Relaxed surfaces of Sc2GaAl5 (P4/mmm)

Miller indices refer to the conventional cell with roughly a = 4.1 Å, c = 8.2 Å. A slab's termination, or an adsorbate's site, needn't be the most stable one. Unless it was free, the lattice is the bulk crystal's, which may come from another functional.

A (112) slab (25 Al, 5 Ga and 10 Sc atoms), relaxed in r2SCAN+rVV10:
40
Lattice="5.7567 0 0 0 9.9688 0 0 0 24.3093" pbc="T T F"
Al 0 1.655 7.309
Al 1.411 4.105 7.292
Al 4.346 4.105 7.292
Al 1.463 9.102 7.319
Al 4.293 9.102 7.319
Ga 2.878 6.657 7.355
Sc 2.878 1.642 7.47
Sc 0 6.614 7.506
Al 1.415 2.485 9.75
Al 4.342 2.485 9.75
Ga 0 4.94 9.765
Sc 2.878 4.964 9.819
Al 1.465 7.486 9.78
Al 4.292 7.486 9.78
Al 2.878 9.94 9.768
Sc 0 9.956 9.818
Al 1.44 0.824 12.146
Al 4.317 0.824 12.146
Sc 0 3.32 12.155
Ga 2.878 3.32 12.155
Al 1.44 5.817 12.163
Al 4.317 5.817 12.163
Al 0 8.304 12.155
Sc 2.878 8.304 12.155
Ga 0 1.701 14.544
Sc 2.878 1.676 14.491
Sc 0 6.653 14.491
Al 2.878 6.669 14.541
Al 1.465 9.123 14.529
Al 4.292 9.123 14.529
Al 1.415 4.156 14.56
Al 4.342 4.156 14.56
Sc 0 0.026 16.804
Sc 2.878 4.998 16.84
Al 1.411 2.535 17.017
Al 4.346 2.535 17.017
Al 0 4.985 17.001
Al 1.463 7.507 16.991
Al 4.293 7.507 16.991
Ga 2.878 9.952 16.955

A (001) slab (10 Al, 2 Ga and 4 Sc atoms), relaxed in r2SCAN+rVV10 with the first 8 atoms held:
16
Lattice="4.0706 0 0 0 4.0706 0 0 0 29.1343" pbc="T T F"
Sc 0 0 11.519
Al 2.035 2.035 11.519
Al 2.035 0 13.546
Al 0 2.035 13.546
Sc 0 0 15.589
Ga 2.035 2.035 15.589
Al 2.035 0 17.632
Al 0 2.035 17.632
Sc 0 0 7.396
Ga 2.035 2.035 7.515
Al 2.035 0 9.451
Al 0 2.035 9.451
Sc 0 0 19.65
Al 2.035 2.035 19.71
Al 2.035 0 21.749
Al 0 2.035 21.749

A (113) slab (60 Al, 12 Ga and 24 Sc atoms), relaxed in r2SCAN+rVV10:
96
Lattice="5.7567 0 0 0 23.7321 0 0 0 26.7453" pbc="T T F"
Sc 2.878 21.554 7.499
Ga 0 21.8 7.489
Al 1.432 0.35 7.845
Al 4.325 0.35 7.845
Al 1.509 12.248 8.031
Al 4.247 12.248 8.031
Al 2.878 2.805 8.292
Al 0 14.652 8.27
Sc 0 2.782 8.481
Sc 2.878 14.658 8.469
Al 1.456 5.223 8.744
Al 4.3 5.223 8.744
Al 1.401 17.08 8.751
Al 4.356 17.08 8.751
Ga 0 7.731 9.332
Ga 2.878 19.453 9.313
Sc 0 19.553 9.338
Sc 2.878 7.633 9.437
Al 1.442 10.086 9.79
Al 4.314 10.086 9.79
Al 1.428 22.002 9.905
Al 4.329 22.002 9.905
Al 0 0.663 10.377
Sc 0 12.533 10.443
Sc 2.878 0.695 10.468
Al 2.878 12.551 10.455
Al 1.461 3.147 10.868
Al 4.296 3.147 10.868
Al 1.404 15.005 10.857
Al 4.353 15.005 10.857
Ga 2.878 5.55 11.33
Ga 0 17.448 11.345
Sc 0 5.569 11.402
Sc 2.878 17.416 11.379
Al 1.452 19.891 11.847
Al 4.304 19.891 11.847
Al 1.429 8.028 11.872
Al 4.328 8.028 11.872
Al 0 10.427 12.327
Sc 2.878 10.45 12.404
Sc 0 22.335 12.405
Al 2.878 22.342 12.407
Al 1.438 1.045 12.898
Al 4.318 1.045 12.898
Al 1.427 12.888 12.892
Al 4.33 12.888 12.892
Ga 0 3.498 13.387
Sc 2.878 3.491 13.377
Sc 0 15.35 13.369
Ga 2.878 15.343 13.358
Al 1.44 17.796 13.847
Al 4.317 17.796 13.847
Al 1.451 5.953 13.853
Al 4.306 5.953 13.853
Sc 0 8.391 14.341
Al 0 20.231 14.338
Sc 2.878 20.238 14.34
Al 2.878 8.414 14.418
Al 1.449 10.813 14.874
Al 4.308 10.813 14.874
Al 1.426 22.682 14.898
Al 4.331 22.682 14.898
Sc 2.878 13.272 15.343
Sc 0 1.425 15.367
Ga 2.878 1.393 15.4
Ga 0 13.291 15.415
Al 1.474 3.836 15.889
Al 4.282 3.836 15.889
Al 1.417 15.694 15.877
Al 4.339 15.694 15.877
Al 0 6.29 16.29
Sc 2.878 6.308 16.302
Sc 0 18.146 16.278
Al 2.878 18.178 16.368
Al 1.45 20.571 16.84
Al 4.306 20.571 16.84
Al 1.436 8.755 16.955
Al 4.321 8.755 16.955
Sc 0 11.208 17.308
Ga 2.878 11.11 17.414
Sc 2.878 23.02 17.407
Ga 0 23.12 17.433
Al 1.477 1.761 17.995
Al 4.279 1.761 17.995
Al 1.422 13.618 18.002
Al 4.335 13.618 18.002
Sc 0 4.183 18.276
Sc 2.878 16.059 18.264
Al 2.878 4.189 18.475
Al 0 16.036 18.453
Al 1.369 6.593 18.714
Al 4.388 6.593 18.714
Al 1.447 18.491 18.9
Al 4.31 18.491 18.9
Sc 0 21.019 19.247
Ga 2.878 20.773 19.256

A (111) slab (40 Al, 8 Ga and 16 Sc atoms), relaxed in r2SCAN+rVV10:
64
Lattice="5.7567 0 0 0 17.2653 0 0 0 25.7546" pbc="T T F"
Ga 0 16.113 7.419
Sc 2.878 16.296 7.473
Al 1.479 13.86 8.037
Al 4.278 13.86 8.037
Al 1.384 5.212 8.186
Al 4.373 5.212 8.186
Al 2.878 11.489 8.639
Al 0 2.881 8.665
Sc 2.878 2.835 8.784
Sc 0 11.525 8.811
Al 1.424 9.107 9.33
Al 4.333 9.107 9.33
Al 1.402 0.481 9.398
Al 4.355 0.481 9.398
Ga 0 6.775 9.919
Sc 2.878 6.728 10.206
Ga 2.878 15.311 10.156
Sc 0 15.341 10.268
Al 1.411 4.297 10.799
Al 4.346 4.297 10.799
Al 1.475 12.928 10.79
Al 4.282 12.928 10.79
Sc 0 1.897 11.519
Al 2.878 1.912 11.491
Al 0 10.535 11.489
Sc 2.878 10.548 11.534
Al 1.428 8.184 12.185
Al 4.329 8.184 12.185
Al 1.455 16.8 12.21
Al 4.302 16.8 12.21
Ga 2.878 5.765 12.841
Sc 0 5.771 12.859
Ga 0 14.375 12.913
Sc 2.878 14.368 12.896
Al 1.423 3.339 13.545
Al 4.334 3.339 13.545
Al 1.45 11.956 13.57
Al 4.307 11.956 13.57
Sc 2.878 0.977 14.236
Sc 0 9.591 14.221
Al 0 0.962 14.263
Al 2.878 9.604 14.266
Al 1.404 7.211 14.965
Al 4.353 7.211 14.965
Al 1.467 15.842 14.956
Al 4.289 15.842 14.956
Sc 2.878 4.799 15.487
Sc 0 13.412 15.549
Ga 0 4.829 15.598
Ga 2.878 13.364 15.836
Al 1.477 2.393 16.357
Al 4.28 2.393 16.357
Al 1.454 11.033 16.425
Al 4.303 11.033 16.425
Sc 2.878 8.614 16.944
Sc 0 0.039 16.971
Al 0 8.65 17.116
Al 2.878 17.258 17.089
Al 1.494 14.927 17.568
Al 4.263 14.927 17.568
Al 1.399 6.279 17.718
Al 4.357 6.279 17.718
Sc 0 3.843 18.281
Ga 2.878 4.026 18.336
